Relaxed structures from a DFT study of these cases:
- Ta in place of one Nb atom in the top plane of the Nb(110) surface
- Ta in place of one Nb atom 2.2 Å below the Nb(110) surface
- Ta in place of one Nb atom 4.6 Å below the Nb(110) surface

They can include metastable forms, forms that only their symmetry keeps from distorting, and reference structures, such as a clean host or a free molecule. Many lattices were held, and may come from another functional. Learned potentials proposed many of the starting structures, and made any amorphous part.

A slab (47 Nb and 1 Ta atoms), relaxed in rev-vdW-DF2 with the first 16 atoms held:
48
Lattice="8.0564 0 0 -2.6855 7.5957 0 0 0 25.1" pbc="T T F"
Nb 4.028 0 5.5
Nb 6.714 0.949 5.5
Nb 1.343 1.899 5.5
Nb 4.028 2.848 5.5
Nb -1.343 3.798 5.5
Nb 1.343 4.747 5.5
Nb 4.028 5.697 5.5
Nb -1.343 6.646 5.5
Nb 0 0 7.826
Nb 2.686 0.949 7.826
Nb 5.371 1.899 7.826
Nb 0 2.848 7.826
Nb 2.686 3.798 7.826
Nb 5.371 4.747 7.826
Nb 0 5.697 7.826
Nb 2.686 6.646 7.826
Nb 4.029 -0.001 10.152
Nb 6.714 0.949 10.151
Nb 1.343 1.898 10.152
Nb 4.028 2.848 10.153
Nb -1.342 3.797 10.152
Nb 1.344 4.746 10.153
Nb 4.029 5.696 10.152
Nb -1.342 6.645 10.151
Nb 2.686 0.949 12.475
Nb 5.37 1.898 12.472
Nb 0.003 2.846 12.475
Nb 2.686 3.795 12.476
Nb 5.37 4.745 12.475
Nb 0.003 5.693 12.472
Nb 2.687 6.642 12.475
Nb -2.685 7.593 12.476
Nb 6.713 0.947 14.797
Nb 1.343 1.892 14.813
Nb 4.031 2.843 14.807
Nb -1.341 3.794 14.809
Nb 1.344 4.744 14.807
Nb 4.033 5.696 14.813
Nb -1.337 6.64 14.797
Nb 1.345 7.592 14.809
Nb 2.688 3.793 17.046
Ta -2.683 7.591 17.032
Nb 2.696 0.953 17.058
Nb 5.396 1.88 17.051
Nb 0.008 2.854 17.059
Nb 5.369 4.733 17.059
Nb -0.018 5.708 17.051
Nb 2.681 6.634 17.059

A slab (47 Nb and 1 Ta atoms), relaxed in rev-vdW-DF2 with the first 16 atoms held:
48
Lattice="8.0564 0 0 -2.6855 7.5957 0 0 0 25.1" pbc="T T F"
Nb 4.028 0 5.5
Nb 6.714 0.949 5.5
Nb 1.343 1.899 5.5
Nb 4.028 2.848 5.5
Nb -1.343 3.798 5.5
Nb 1.343 4.747 5.5
Nb 4.028 5.697 5.5
Nb -1.343 6.646 5.5
Nb 0 0 7.826
Nb 2.686 0.949 7.826
Nb 5.371 1.899 7.826
Nb 0 2.848 7.826
Nb 2.686 3.798 7.826
Nb 5.371 4.747 7.826
Nb 0 5.697 7.826
Nb 2.686 6.646 7.826
Nb 4.028 0 10.149
Nb -1.341 3.797 10.149
Nb 6.716 0.95 10.153
Nb 1.343 1.899 10.153
Nb 4.027 2.847 10.153
Nb 1.343 4.745 10.153
Nb 4.029 5.696 10.15
Nb -1.342 6.648 10.153
Nb 2.682 0.95 12.475
Nb 5.372 1.897 12.471
Nb 0.005 2.843 12.475
Nb 2.695 3.808 12.483
Nb 5.377 4.741 12.466
Nb 0.001 5.694 12.471
Nb 2.68 6.648 12.466
Nb 5.363 7.581 12.483
Nb 6.714 0.952 14.805
Nb 1.344 1.895 14.807
Nb 4.03 2.839 14.805
Nb 6.705 3.802 14.807
Nb 1.338 4.742 14.805
Ta 4.029 5.693 14.807
Nb -1.336 6.644 14.805
Nb 1.354 7.585 14.807
Nb 2.688 0.946 17.045
Nb 0.001 2.846 17.044
Nb 2.7 3.813 17.037
Nb 5.358 7.571 17.037
Nb 5.372 1.894 17.053
Nb 5.377 4.74 17.071
Nb 0.001 5.692 17.053
Nb 2.682 6.646 17.071

A slab (47 Nb and 1 Ta atoms), relaxed in rev-vdW-DF2 with the first 16 atoms held:
48
Lattice="8.0564 0 0 -2.6855 7.5957 0 0 0 25.1" pbc="T T F"
Nb 4.028 0 5.5
Nb 6.714 0.949 5.5
Nb 1.343 1.899 5.5
Nb 4.028 2.848 5.5
Nb -1.343 3.798 5.5
Nb 1.343 4.747 5.5
Nb 4.028 5.697 5.5
Nb -1.343 6.646 5.5
Nb 0 0 7.826
Nb 2.686 0.949 7.826
Nb 5.371 1.899 7.826
Nb 0 2.848 7.826
Nb 2.686 3.798 7.826
Nb 5.371 4.747 7.826
Nb 0 5.697 7.826
Nb 2.686 6.646 7.826
Nb 6.717 0.946 10.145
Nb 4.025 2.85 10.145
Nb 4.035 0.008 10.161
Nb 1.343 1.898 10.15
Nb 6.707 3.787 10.161
Nb 1.341 4.747 10.15
Nb 4.028 5.695 10.15
Nb -1.341 6.644 10.15
Nb 8.04 0.008 12.474
Nb 2.678 0.94 12.473
Ta 5.371 1.894 12.478
Nb 0.008 2.85 12.473
Nb 2.703 3.782 12.474
Nb 5.374 4.752 12.473
Nb 0 5.692 12.471
Nb 2.683 6.633 12.473
Nb 4.035 0 14.797
Nb 6.719 0.94 14.815
Nb 1.345 1.892 14.806
Nb 4.027 2.844 14.815
Nb 6.711 3.785 14.797
Nb 1.344 4.742 14.805
Nb 4.031 5.69 14.806
Nb -1.339 6.638 14.805
Nb 2.688 0.938 17.049
Nb 0.003 2.841 17.049
Nb 5.376 4.739 17.049
Nb 0.003 5.687 17.05
Nb 2.686 6.636 17.049
Nb 5.374 1.89 17.056
Nb 2.688 3.789 17.056
Nb -2.681 7.585 17.056
